Relaxed structures: I-42d CuInS2(101) on P41212 SiO2(100)

3 cells of CuInS2(101) on 3 of SiO2(100), with [11-1] along [001]; the film is strained by +1.2% and −1.5% in the plane and +0.3% along its normal. The learned potential PET-MAD placed the film on the substrate, for up to three pairs of terminations. DFT then relaxed up to 6 Å on each side of the interface, with the rest of the substrate held and the rest of the film rigid, and the same atoms of each slab alone.

The interface (30 Cu, 30 In, 96 O, 60 S and 48 Si atoms), relaxed in r2SCAN+rVV10:
264
Lattice="0 6.8552 0 -14.861 0 0 0 0 57.6" pbc="T T F"
O -13.724 3.572 7.136
O -8.771 3.572 7.136
O -3.817 3.572 7.136
O -14.232 6.293 7.615
O -9.278 6.293 7.615
O -4.325 6.293 7.615
O -11.822 5.474 7.695
O -6.868 5.474 7.695
O -1.915 5.474 7.695
Si -13.369 4.84 7.899
Si -8.415 4.84 7.899
Si -3.462 4.84 7.899
Si -10.774 6.593 7.941
Si -5.82 6.593 7.941
Si -0.867 6.593 7.941
O -11.195 1.179 8.407
O -6.242 1.179 8.407
O -1.288 1.179 8.407
O -13.518 4.765 9.556
O -8.565 4.765 9.556
O -3.611 4.765 9.556
Si -11.424 1.758 9.932
Si -6.471 1.758 9.932
Si -1.517 1.758 9.932
O -12.955 2.177 10.128
O -8.001 2.177 10.128
O -3.048 2.177 10.128
O -10.469 3.012 10.215
O -5.515 3.012 10.215
O -0.561 3.012 10.215
Si -13.883 3.47 10.438
Si -8.929 3.47 10.438
Si -3.976 3.47 10.438
O -11.065 0.462 10.84
O -6.112 0.462 10.84
O -1.158 0.462 10.84
O -13.687 3.877 11.988
O -8.733 3.877 11.988
O -3.779 3.877 11.988
Si -10.872 0 12.383
Si -5.918 0 12.383
Si -0.964 0 12.383
O -14.292 6.405 12.593
O -9.338 6.405 12.593
O -4.385 6.405 12.593
O -11.815 5.591 12.721
O -6.862 5.591 12.721
O -1.908 5.591 12.721
Si -13.348 5.141 12.931
Si -8.395 5.141 12.931
Si -3.441 5.141 12.931
O -11.21 1.264 13.327
O -6.256 1.264 13.327
O -1.302 1.264 13.327
O -13.559 4.691 14.464
O -8.605 4.691 14.464
O -3.651 4.691 14.464
Si -11.42 1.714 14.86
Si -6.466 1.714 14.86
Si -1.513 1.714 14.86
O -12.953 2.164 15.07
O -7.999 2.164 15.07
O -3.046 2.164 15.07
O -10.476 2.978 15.198
O -5.523 2.978 15.198
O -0.569 2.978 15.198
Si -13.897 3.428 15.408
Si -8.943 3.428 15.408
Si -3.989 3.428 15.408
O -11.082 0.45 15.803
O -6.128 0.45 15.803
O -1.174 0.45 15.803
O -13.687 3.877 16.941
O -8.733 3.877 16.941
O -3.779 3.877 16.941
Si -10.872 0 17.337
Si -5.918 0 17.337
Si -0.964 0 17.337
O -14.292 6.405 17.547
O -9.338 6.405 17.547
O -4.385 6.405 17.547
O -11.815 5.591 17.675
O -6.862 5.591 17.675
O -1.908 5.591 17.675
Si -13.348 5.141 17.885
Si -8.395 5.141 17.885
Si -3.441 5.141 17.885
O -11.21 1.264 18.28
O -6.256 1.264 18.28
O -1.302 1.264 18.28
O -13.559 4.691 19.418
O -8.605 4.691 19.418
O -3.651 4.691 19.418
Si -11.42 1.714 19.814
Si -6.466 1.714 19.814
Si -1.513 1.714 19.814
O -12.953 2.164 20.023
O -7.999 2.164 20.023
O -3.046 2.164 20.023
O -10.476 2.978 20.152
O -5.523 2.978 20.152
O -0.569 2.978 20.152
Si -13.897 3.428 20.362
Si -8.943 3.428 20.362
Si -3.989 3.428 20.362
O -11.254 0.381 20.686
O -1.084 0.512 20.782
O -6.074 0.582 20.915
O -13.616 3.834 21.895
O -8.624 3.847 21.887
O -3.886 3.847 21.916
O -9.225 6.373 21.902
O -1.822 5.314 22.131
Si -10.772 6.758 22.135
Si -0.899 6.632 22.192
Si -5.818 0.075 22.441
O -14.202 6.321 22.448
Si -8.331 5.256 22.626
O -6.775 5.634 22.63
O -4.278 6.412 22.567
Si -3.314 5.117 22.726
O -11.71 5.543 22.672
Si -13.251 5.08 22.851
O -10.796 1.13 23.155
O -1.464 0.605 23.435
O -6.168 1.181 23.577
O -8.895 5.164 24.14
O -12.96 2.014 24.277
O -3.128 4.748 24.308
O -13.583 4.571 24.37
Si -11.357 1.768 24.51
O -3.197 2.097 24.601
O -8 2.773 24.581
O -0.666 2.77 24.582
O -10.655 3.237 24.618
O -5.369 3.494 24.578
Si -1.697 1.512 24.722
Si -6.449 2.267 24.765
Si -13.984 3.088 24.901
Si -9.191 3.804 24.945
Si -3.833 3.502 25.08
O -11.078 0.895 25.808
O -1.505 0.735 26.135
O -6.276 1.91 26.312
S -4.968 6.213 26.308
S -13.836 2.85 27.026
S -9.135 4.45 26.977
In -2.736 6.125 27.127
S -3.133 3.589 27.201
In -12.161 0.98 27.511
In -7.442 2.784 27.756
S -13.126 5.683 27.943
S -8.441 0.637 28.129
In -1.174 2.112 28.077
In -6.203 6.517 28.368
In -11.139 4.42 28.608
S -1.595 6.749 29.212
S -6.479 4.251 29.437
S -11.449 2.146 29.533
Cu -14.516 5.512 29.789
Cu -9.588 0.907 30.04
S -0.204 3.323 30.227
S -5.021 0.874 30.313
Cu -4.8 3.067 30.3
S -9.927 5.555 30.466
Cu -13.232 2.174 31.022
Cu -8.079 4.369 31.048
Cu -3.075 6.69 30.971
S -3.624 4.5 31.522
S -13.596 6.761 31.499
S -8.586 2.206 31.583
In -6.612 0.93 32.272
In -1.658 3.215 32.272
In -11.565 5.5 32.272
S -2.315 0.891 32.873
S -12.223 3.176 32.873
S -7.269 5.462 32.873
In -10.094 2.078 33.506
In -5.14 4.363 33.506
In -0.187 6.648 33.506
S -5.608 2.038 34.255
S -0.654 4.323 34.255
S -10.561 6.608 34.255
Cu -3.645 0.944 34.753
Cu -13.553 3.229 34.753
Cu -8.599 5.514 34.753
S -13.921 1.034 35.339
S -8.967 3.319 35.339
S -4.013 5.605 35.339
Cu -7.129 2.094 35.98
Cu -2.176 4.38 35.98
Cu -12.083 6.665 35.98
S -2.701 2.188 36.441
S -12.608 4.473 36.441
S -7.654 6.758 36.441
In -0.683 0.965 37.213
In -10.59 3.25 37.213
In -5.636 5.536 37.213
S -11.247 0.927 37.815
S -6.294 3.212 37.815
S -1.34 5.497 37.815
In -4.165 2.114 38.447
In -14.072 4.399 38.447
In -9.119 6.684 38.447
S -14.54 2.074 39.196
S -9.586 4.359 39.196
S -4.632 6.644 39.196
Cu -12.577 0.979 39.694
Cu -7.624 3.264 39.694
Cu -2.67 5.549 39.694
S -7.992 1.07 40.281
S -3.038 3.355 40.281
S -12.945 5.64 40.281
Cu -1.2 2.13 40.921
Cu -11.108 4.415 40.921
Cu -6.154 6.7 40.921
S -11.633 2.223 41.382
S -6.679 4.508 41.382
S -1.726 6.793 41.382
In -9.615 1.001 42.154
In -4.661 3.286 42.154
In -14.568 5.571 42.154
S -5.318 0.963 42.756
S -0.365 3.248 42.756
S -10.272 5.533 42.756
In -13.097 2.149 43.388
In -8.143 4.434 43.388
In -3.19 6.719 43.388
S -8.611 2.109 44.137
S -3.657 4.394 44.137
S -13.564 6.679 44.137
Cu -6.648 1.015 44.635
Cu -1.695 3.3 44.635
Cu -11.602 5.585 44.635
S -2.063 1.106 45.222
S -11.97 3.391 45.222
S -7.016 5.676 45.222
Cu -10.144 2.154 45.852
Cu -5.19 4.439 45.852
Cu -0.236 6.724 45.852
S -5.729 2.263 46.329
S -0.775 4.548 46.329
S -10.682 6.833 46.329
In -3.701 1.073 47.082
In -13.608 3.358 47.082
In -8.655 5.643 47.082
S -14.2 1.003 47.642
S -9.246 3.288 47.642
S -4.292 5.573 47.642
In -7.096 2.268 48.443
In -2.143 4.553 48.443
In -12.05 6.838 48.443
S -2.529 2.117 49.028
S -12.436 4.402 49.028
S -7.482 6.687 49.028
Cu -0.826 0.492 49.205
Cu -10.733 2.777 49.205
Cu -5.78 5.062 49.205
Cu -9.373 0.408 49.849
Cu -4.42 2.693 49.849
Cu -14.327 4.979 49.849
S -11.285 1.077 50.49
S -6.331 3.362 50.49
S -1.378 5.647 50.49

The strained slab of I-42d CuInS2(101) alone (30 Cu, 30 In and 60 S atoms), relaxed in r2SCAN+rVV10:
120
Lattice="0 6.8552 0 -14.861 0 0 0 0 38.4" pbc="T T F"
S -14.562 2.149 7.257
S -9.609 4.431 7.258
S -4.654 6.719 7.257
S -8.332 0.836 8.459
In -12.969 0.939 8.528
S -3.379 3.122 8.459
In -8.015 3.223 8.528
S -13.286 5.407 8.46
In -3.061 5.508 8.528
In -1.242 2.153 9.136
In -11.149 4.438 9.136
In -6.195 6.722 9.135
S -11.466 2.091 10.047
S -6.512 4.375 10.047
S -1.559 6.66 10.046
Cu -9.484 0.939 10.431
Cu -4.531 3.221 10.431
Cu -14.438 5.508 10.432
S -5.036 1.038 11.044
S -0.083 3.323 11.045
S -9.99 5.609 11.044
Cu -13.106 2.107 11.668
Cu -8.152 4.393 11.668
Cu -3.198 6.677 11.668
S -8.645 2.192 12.167
S -3.691 4.476 12.168
S -13.599 6.761 12.167
In -6.636 0.966 12.925
In -1.682 3.251 12.925
In -11.589 5.536 12.925
S -2.34 0.927 13.526
S -12.247 3.212 13.526
S -7.293 5.497 13.526
In -10.118 2.114 14.158
In -5.165 4.399 14.158
In -0.211 6.684 14.158
S -5.632 2.074 14.907
S -0.678 4.359 14.907
S -10.586 6.644 14.907
Cu -3.67 0.98 15.405
Cu -13.577 3.265 15.405
Cu -8.623 5.55 15.405
S -13.945 1.07 15.992
S -8.991 3.355 15.992
S -4.038 5.641 15.992
Cu -7.154 2.13 16.633
Cu -2.2 4.415 16.633
Cu -12.107 6.7 16.633
S -2.725 2.224 17.094
S -12.632 4.509 17.094
S -7.679 6.794 17.094
In -0.707 1.001 17.866
In -10.614 3.286 17.866
In -5.661 5.571 17.866
S -11.271 0.963 18.468
S -6.318 3.248 18.468
S -1.364 5.533 18.468
In -4.189 2.15 19.099
In -14.097 4.434 19.099
In -9.143 6.72 19.099
S -14.564 2.11 19.849
S -9.61 4.395 19.849
S -4.657 6.68 19.849
Cu -12.602 1.015 20.347
Cu -7.648 3.3 20.347
Cu -2.694 5.585 20.347
S -8.016 1.106 20.933
S -3.062 3.391 20.933
S -12.97 5.676 20.933
Cu -1.225 2.166 21.574
Cu -11.132 4.451 21.574
Cu -6.178 6.736 21.574
S -11.657 2.259 22.035
S -6.703 4.544 22.035
S -1.75 6.829 22.035
In -9.639 1.037 22.807
In -4.685 3.322 22.807
In -14.593 5.607 22.807
S -5.343 0.998 23.409
S -0.389 3.284 23.409
S -10.296 5.569 23.409
In -13.121 2.185 24.041
In -8.168 4.47 24.041
In -3.214 6.755 24.041
S -8.635 2.145 24.79
S -3.681 4.43 24.79
S -13.589 6.715 24.79
Cu -6.673 1.051 25.288
Cu -1.719 3.336 25.288
Cu -11.626 5.621 25.288
S -2.087 1.141 25.875
S -11.994 3.427 25.875
S -7.041 5.712 25.875
Cu -10.168 2.19 26.505
Cu -5.214 4.475 26.505
Cu -0.261 6.76 26.505
S -10.707 0.013 26.982
S -5.753 2.299 26.982
S -0.799 4.584 26.982
In -3.725 1.109 27.734
In -13.632 3.394 27.734
In -8.679 5.679 27.734
S -14.224 1.039 28.294
S -9.27 3.324 28.294
S -4.317 5.609 28.294
In -12.074 0.018 29.096
In -7.121 2.304 29.096
In -2.167 4.589 29.096
S -2.553 2.153 29.681
S -12.46 4.438 29.681
S -7.507 6.723 29.681
Cu -0.85 0.528 29.857
Cu -10.758 2.813 29.857
Cu -5.804 5.098 29.857
Cu -9.398 0.444 30.502
Cu -4.444 2.729 30.502
Cu -14.351 5.014 30.502
S -11.309 1.113 31.143
S -6.355 3.398 31.143
S -1.402 5.683 31.143

The interface (30 Cu, 30 In, 96 O, 60 S and 48 Si atoms), relaxed in r2SCAN+rVV10:
264
Lattice="0 6.8552 0 -14.861 0 0 0 0 57.6" pbc="T T F"
O -11.185 0.324 6.52
O -6.232 0.324 6.52
O -1.278 0.324 6.52
Si -10.905 0.175 7.997
Si -5.951 0.175 7.997
Si -0.997 0.175 7.997
O -14.288 6.581 8.467
O -9.335 6.581 8.467
O -4.381 6.581 8.467
O -11.733 5.717 8.78
O -6.78 5.717 8.78
O -1.826 5.717 8.78
O -11.212 1.395 9.067
O -6.258 1.395 9.067
O -1.304 1.395 9.067
Si -13.257 5.606 9.072
Si -8.303 5.606 9.072
Si -3.35 5.606 9.072
O -13.701 4.533 10.12
O -8.747 4.533 10.12
O -3.793 4.533 10.12
Si -11.48 1.703 10.605
Si -6.527 1.703 10.605
Si -1.573 1.703 10.605
O -13.046 2.079 10.84
O -8.092 2.079 10.84
O -3.138 2.079 10.84
O -10.587 2.967 11.085
O -5.633 2.967 11.085
O -0.68 2.967 11.085
Si -13.985 3.332 11.196
Si -9.031 3.332 11.196
Si -4.078 3.332 11.196
O -11.117 0.414 11.519
O -6.164 0.414 11.519
O -1.21 0.414 11.519
O -13.687 3.877 12.67
O -8.733 3.877 12.67
O -3.779 3.877 12.67
Si -10.872 0 13.066
Si -5.918 0 13.066
Si -0.964 0 13.066
O -14.292 6.405 13.276
O -9.338 6.405 13.276
O -4.385 6.405 13.276
O -11.815 5.591 13.404
O -6.862 5.591 13.404
O -1.908 5.591 13.404
Si -13.348 5.141 13.614
Si -8.395 5.141 13.614
Si -3.441 5.141 13.614
O -11.21 1.264 14.009
O -6.256 1.264 14.009
O -1.302 1.264 14.009
O -13.559 4.691 15.147
O -8.605 4.691 15.147
O -3.651 4.691 15.147
Si -11.42 1.714 15.542
Si -6.466 1.714 15.542
Si -1.513 1.714 15.542
O -12.953 2.164 15.752
O -7.999 2.164 15.752
O -3.046 2.164 15.752
O -10.476 2.978 15.88
O -5.523 2.978 15.88
O -0.569 2.978 15.88
Si -13.897 3.428 16.091
Si -8.943 3.428 16.091
Si -3.989 3.428 16.091
O -11.082 0.45 16.486
O -6.128 0.45 16.486
O -1.174 0.45 16.486
O -13.687 3.877 17.624
O -8.733 3.877 17.624
O -3.779 3.877 17.624
Si -10.872 0 18.019
Si -5.918 0 18.019
Si -0.964 0 18.019
O -14.292 6.405 18.229
O -9.338 6.405 18.229
O -4.385 6.405 18.229
O -11.815 5.591 18.357
O -6.862 5.591 18.357
O -1.908 5.591 18.357
Si -13.348 5.141 18.567
Si -8.395 5.141 18.567
Si -3.441 5.141 18.567
O -11.21 1.264 18.963
O -6.256 1.264 18.963
O -1.302 1.264 18.963
O -13.559 4.691 20.101
O -8.605 4.691 20.101
O -3.651 4.691 20.101
Si -11.42 1.714 20.496
Si -6.466 1.714 20.496
Si -1.513 1.714 20.496
O -12.953 2.164 20.706
O -7.999 2.164 20.706
O -3.046 2.164 20.706
O -10.476 2.978 20.834
O -5.523 2.978 20.834
O -0.569 2.978 20.834
Si -13.897 3.428 21.044
Si -8.943 3.428 21.044
Si -3.989 3.428 21.044
O -1.283 0.409 21.397
O -11.136 0.522 21.523
O -6.012 0.617 21.612
O -13.542 3.792 22.573
O -8.815 3.874 22.582
O -3.728 3.855 22.568
O -14.145 6.292 22.654
O -6.734 5.353 22.812
Si -0.823 6.727 22.836
O -9.188 6.498 22.888
Si -10.755 0.019 23
Si -5.842 6.685 23.02
Si -8.27 5.229 23.263
O -1.802 5.538 23.332
O -11.675 5.581 23.298
Si -13.237 5.169 23.357
O -4.319 6.286 23.37
Si -3.316 5.018 23.607
O -0.786 1.075 23.893
O -10.968 1.111 24.184
O -6.522 0.555 24.315
O -13.704 4.997 24.883
O -8.359 5.098 24.871
O -8.079 2.48 25.097
O -3.401 4.34 25.072
O -2.877 1.805 25.226
O -10.451 3.535 25.168
Si -1.268 1.652 25.301
Si -11.333 2.187 25.325
O -12.903 2.516 25.271
O -5.422 2.655 25.272
Si -6.706 1.709 25.422
O -0.584 3.094 25.495
Si -8.908 3.78 25.607
Si -3.91 2.957 25.789
Si -13.961 3.676 25.786
S -0.828 0.263 26.909
S -5.133 5.477 27.063
O -8.686 4.071 27.174
O -13.754 4.042 27.308
S -10.924 1.544 27.352
O -3.869 2.751 27.389
S -7.008 1.194 27.568
In -7.301 5.529 28
In -2.386 1.577 28.358
In -12.281 3.353 28.522
S -11.4 5.592 28.672
In -8.823 2.523 28.757
S -1.466 3.776 28.813
In -3.772 4.59 28.887
In -13.63 6.657 28.947
S -3.292 0.061 30.013
S -8.237 4.648 30.073
S -13.366 2.021 30.201
Cu -10.155 5.884 30.536
Cu -0.269 3.435 30.683
S -9.684 1.224 30.857
Cu -4.9 1.294 30.896
S -4.84 3.501 30.96
S -14.733 5.647 31.019
Cu -1.711 6.83 31.65
Cu -11.559 2.286 31.658
Cu -6.669 4.628 31.709
S -11.13 4.535 32.15
S -6.199 6.831 32.144
S -1.285 2.165 32.24
In -8.195 1.217 32.908
In -3.241 3.502 32.908
In -13.149 5.787 32.908
S -12.492 1.256 33.51
S -7.538 3.541 33.51
S -2.584 5.826 33.51
In -4.713 0.069 34.142
In -14.62 2.354 34.142
In -9.666 4.639 34.142
S -9.199 0.109 34.891
S -4.245 2.394 34.891
S -14.153 4.679 34.891
Cu -11.161 1.203 35.389
Cu -6.208 3.488 35.389
Cu -1.254 5.773 35.389
S -0.886 1.113 35.976
S -10.793 3.398 35.976
S -5.84 5.683 35.976
Cu -7.677 0.052 36.617
Cu -2.724 2.337 36.617
Cu -12.631 4.623 36.617
S -7.152 2.244 37.078
S -2.199 4.529 37.078
S -12.106 6.814 37.078
In -14.124 1.181 37.85
In -9.17 3.467 37.85
In -4.217 5.752 37.85
S -3.559 1.22 38.451
S -13.467 3.505 38.451
S -8.513 5.79 38.451
In -10.642 0.033 39.083
In -5.688 2.318 39.083
In -0.734 4.604 39.083
S -0.267 0.073 39.832
S -10.174 2.358 39.832
S -5.221 4.643 39.832
Cu -2.229 1.168 40.33
Cu -12.137 3.453 40.33
Cu -7.183 5.738 40.33
S -6.815 1.077 40.917
S -1.861 3.362 40.917
S -11.769 5.647 40.917
Cu -13.606 0.017 41.558
Cu -8.653 2.302 41.558
Cu -3.699 4.587 41.558
S -13.081 2.209 42.019
S -8.128 4.494 42.019
S -3.174 6.779 42.019
In -5.192 1.146 42.791
In -0.238 3.431 42.791
In -10.146 5.716 42.791
S -9.488 1.185 43.392
S -4.535 3.47 43.392
S -14.442 5.755 43.392
In -11.617 2.283 44.024
In -6.663 4.568 44.024
In -1.71 6.853 44.024
S -6.196 0.038 44.773
S -1.242 2.323 44.773
S -11.15 4.608 44.773
Cu -8.158 1.132 45.271
Cu -3.205 3.417 45.271
Cu -13.112 5.702 45.271
S -12.744 1.041 45.858
S -7.79 3.326 45.858
S -2.837 5.612 45.858
Cu -14.57 2.278 46.489
Cu -9.617 4.563 46.489
Cu -4.663 6.848 46.489
S -4.124 2.169 46.966
S -14.032 4.455 46.966
S -9.078 6.74 46.966
In -11.106 1.074 47.718
In -6.152 3.359 47.718
In -1.199 5.644 47.718
S -0.607 1.144 48.278
S -10.514 3.429 48.278
S -5.561 5.714 48.278
In -2.757 2.164 49.079
In -12.664 4.449 49.079
In -7.71 6.734 49.079
S -12.278 0.03 49.665
S -7.324 2.315 49.665
S -2.371 4.6 49.665
Cu -13.981 1.655 49.841
Cu -9.027 3.94 49.841
Cu -4.073 6.225 49.841
Cu -5.433 1.739 50.486
Cu -0.48 4.024 50.486
Cu -10.387 6.309 50.486
S -3.522 1.07 51.127
S -13.429 3.355 51.127
S -8.476 5.64 51.127

The interface (30 Cu, 30 In, 96 O, 60 S and 48 Si atoms), relaxed in r2SCAN+rVV10:
264
Lattice="0 6.8552 0 -14.861 0 0 0 0 60.48" pbc="T T F"
O -11.185 0.324 7.932
O -6.232 0.324 7.932
O -1.278 0.324 7.932
Si -10.905 0.175 9.409
Si -5.951 0.175 9.409
Si -0.997 0.175 9.409
O -14.288 6.581 9.878
O -9.335 6.581 9.878
O -4.381 6.581 9.878
O -11.733 5.717 10.191
O -6.78 5.717 10.191
O -1.826 5.717 10.191
O -11.212 1.395 10.479
O -6.258 1.395 10.479
O -1.304 1.395 10.479
Si -13.257 5.606 10.483
Si -8.303 5.606 10.483
Si -3.35 5.606 10.483
O -13.701 4.533 11.532
O -8.747 4.533 11.532
O -3.793 4.533 11.532
Si -11.48 1.703 12.017
Si -6.527 1.703 12.017
Si -1.573 1.703 12.017
O -13.046 2.079 12.251
O -8.092 2.079 12.251
O -3.138 2.079 12.251
O -10.587 2.967 12.497
O -5.633 2.967 12.497
O -0.68 2.967 12.497
Si -13.985 3.332 12.608
Si -9.031 3.332 12.608
Si -4.078 3.332 12.608
O -11.117 0.414 12.931
O -6.164 0.414 12.931
O -1.21 0.414 12.931
O -13.687 3.877 14.082
O -8.733 3.877 14.082
O -3.779 3.877 14.082
Si -10.872 0 14.477
Si -5.918 0 14.477
Si -0.964 0 14.477
O -14.292 6.405 14.687
O -9.338 6.405 14.687
O -4.385 6.405 14.687
O -11.815 5.591 14.815
O -6.862 5.591 14.815
O -1.908 5.591 14.815
Si -13.348 5.141 15.025
Si -8.395 5.141 15.025
Si -3.441 5.141 15.025
O -11.21 1.264 15.421
O -6.256 1.264 15.421
O -1.302 1.264 15.421
O -13.559 4.691 16.558
O -8.605 4.691 16.558
O -3.651 4.691 16.558
Si -11.42 1.714 16.954
Si -6.466 1.714 16.954
Si -1.513 1.714 16.954
O -12.953 2.164 17.164
O -7.999 2.164 17.164
O -3.046 2.164 17.164
O -10.476 2.978 17.292
O -5.523 2.978 17.292
O -0.569 2.978 17.292
Si -13.897 3.428 17.502
Si -8.943 3.428 17.502
Si -3.989 3.428 17.502
O -11.082 0.45 17.898
O -6.128 0.45 17.898
O -1.174 0.45 17.898
O -13.687 3.877 19.035
O -8.733 3.877 19.035
O -3.779 3.877 19.035
Si -10.872 0 19.431
Si -5.918 0 19.431
Si -0.964 0 19.431
O -14.292 6.405 19.641
O -9.338 6.405 19.641
O -4.385 6.405 19.641
O -11.815 5.591 19.769
O -6.862 5.591 19.769
O -1.908 5.591 19.769
Si -13.348 5.141 19.979
Si -8.395 5.141 19.979
Si -3.441 5.141 19.979
O -11.21 1.264 20.374
O -6.256 1.264 20.374
O -1.302 1.264 20.374
O -13.559 4.691 21.512
O -8.605 4.691 21.512
O -3.651 4.691 21.512
Si -11.42 1.714 21.908
Si -6.466 1.714 21.908
Si -1.513 1.714 21.908
O -12.953 2.164 22.118
O -7.999 2.164 22.118
O -3.046 2.164 22.118
O -10.476 2.978 22.246
O -5.523 2.978 22.246
O -0.569 2.978 22.246
Si -13.897 3.428 22.456
Si -8.943 3.428 22.456
Si -3.989 3.428 22.456
O -11.112 0.511 22.935
O -6.184 0.521 22.934
O -1.103 0.494 22.869
O -13.661 3.829 23.987
O -3.778 3.77 24.013
O -8.635 3.884 23.97
O -4.182 6.328 24.108
Si -0.859 6.71 24.324
O -1.738 5.362 24.395
O -9.205 6.416 24.404
Si -10.78 6.754 24.389
Si -5.698 6.809 24.357
O -14.152 6.376 24.513
O -11.69 5.442 24.626
Si -3.299 5.137 24.725
O -6.714 5.61 24.74
Si -13.248 5.09 24.899
Si -8.271 5.182 24.866
O -1.379 0.817 25.509
O -11.096 0.923 25.605
O -5.602 1.032 25.551
O -3.602 5.073 26.315
O -1.823 3.245 26.363
O -13.512 4.664 26.426
O -8.637 4.818 26.393
O -6.792 3.03 26.608
Si -1.03 1.872 26.674
O -14.299 2.13 26.656
Si -5.649 1.935 26.875
O -9.261 2.284 26.918
Si -10.742 1.679 26.978
O -4.262 2.678 27.218
O -11.848 2.796 27.228
Si -8.212 3.506 27.247
Si -3.094 3.816 27.211
Si -13.392 3.312 27.32
S -11.172 5.48 28.472
S -6.209 0.672 28.579
S -1.764 1.229 28.566
O -2.62 4.301 28.671
O -13.824 3.557 28.829
O -8.049 3.79 28.796
Cu -10.661 0.563 29.077
Cu -1.457 5.755 29.092
Cu -6.467 2.753 29.459
Cu -9.657 4.592 29.798
Cu -0.016 2.056 29.878
Cu -4.71 6.479 29.933
S -10.063 2.213 30.325
S -5.011 4.244 30.252
In -12.829 4.853 30.33
S -14.629 6.518 30.272
In -2.754 3.005 30.479
In -7.904 0.926 30.802
S -3.561 0.751 31.473
S -8.594 5.501 31.565
S -13.667 2.898 31.664
In -1.448 6.382 32.093
In -6.541 4.211 32.159
In -11.605 1.683 32.298
S -2.075 4.07 32.732
S -12.008 6.182 32.718
S -6.924 1.862 32.897
Cu -4.943 0.746 33.305
Cu -10.034 5.34 33.399
Cu -0.181 3.071 33.475
S -0.396 0.826 33.944
S -10.304 3.111 33.944
S -5.35 5.396 33.944
Cu -8.466 1.886 34.585
Cu -3.512 4.171 34.585
Cu -13.419 6.456 34.585
S -4.037 1.98 35.046
S -13.945 4.265 35.046
S -8.991 6.55 35.046
In -2.019 0.757 35.818
In -11.927 3.042 35.818
In -6.973 5.327 35.818
S -12.584 0.719 36.419
S -7.63 3.004 36.419
S -2.676 5.289 36.419
In -5.502 1.905 37.051
In -0.548 4.191 37.051
In -10.455 6.476 37.051
S -1.015 1.865 37.8
S -10.923 4.151 37.8
S -5.969 6.436 37.8
Cu -13.914 0.771 38.299
Cu -8.96 3.056 38.299
Cu -4.006 5.341 38.299
S -9.328 0.862 38.885
S -4.375 3.147 38.885
S -14.282 5.432 38.885
Cu -2.537 1.922 39.526
Cu -12.444 4.207 39.526
Cu -7.491 6.492 39.526
S -12.969 2.015 39.987
S -8.016 4.3 39.987
S -3.062 6.585 39.987
In -10.951 0.793 40.759
In -5.998 3.078 40.759
In -1.044 5.363 40.759
S -6.655 0.754 41.361
S -1.701 3.039 41.361
S -11.608 5.324 41.361
In -14.434 1.941 41.993
In -9.48 4.226 41.993
In -4.526 6.511 41.993
S -9.947 1.901 42.742
S -4.994 4.186 42.742
S -0.04 6.471 42.742
Cu -7.985 0.807 43.24
Cu -3.031 3.092 43.24
Cu -12.938 5.377 43.24
S -3.399 0.897 43.826
S -13.307 3.182 43.826
S -8.353 5.468 43.826
Cu -11.469 1.958 44.467
Cu -6.515 4.243 44.467
Cu -1.562 6.528 44.467
S -7.04 2.051 44.928
S -2.087 4.336 44.928
S -11.994 6.621 44.928
In -5.022 0.828 45.7
In -0.069 3.114 45.7
In -9.976 5.399 45.7
S -0.726 0.79 46.302
S -10.633 3.075 46.302
S -5.68 5.36 46.302
In -8.505 1.977 46.934
In -3.551 4.262 46.934
In -13.458 6.547 46.934
S -4.009 1.942 47.672
S -13.916 4.227 47.672
S -8.963 6.512 47.672
Cu -2.067 0.811 48.201
Cu -11.974 3.096 48.201
Cu -7.021 5.381 48.201
S -12.338 0.906 48.777
S -7.385 3.192 48.777
S -2.431 5.477 48.777
Cu -5.454 2.082 49.46
Cu -0.5 4.367 49.46
Cu -10.408 6.652 49.46
S -1.01 2.119 49.789
S -10.918 4.404 49.789
S -5.964 6.689 49.789
In -13.934 0.777 50.716
In -8.98 3.062 50.716
In -4.027 5.347 50.716
In -2.875 1.678 51.284
In -12.782 3.964 51.284
In -7.829 6.249 51.284
S -9.749 0.836 51.386
S -4.795 3.121 51.386
S -14.703 5.407 51.386
S -12.955 1.985 52.578
S -8.002 4.271 52.578
S -3.048 6.556 52.578
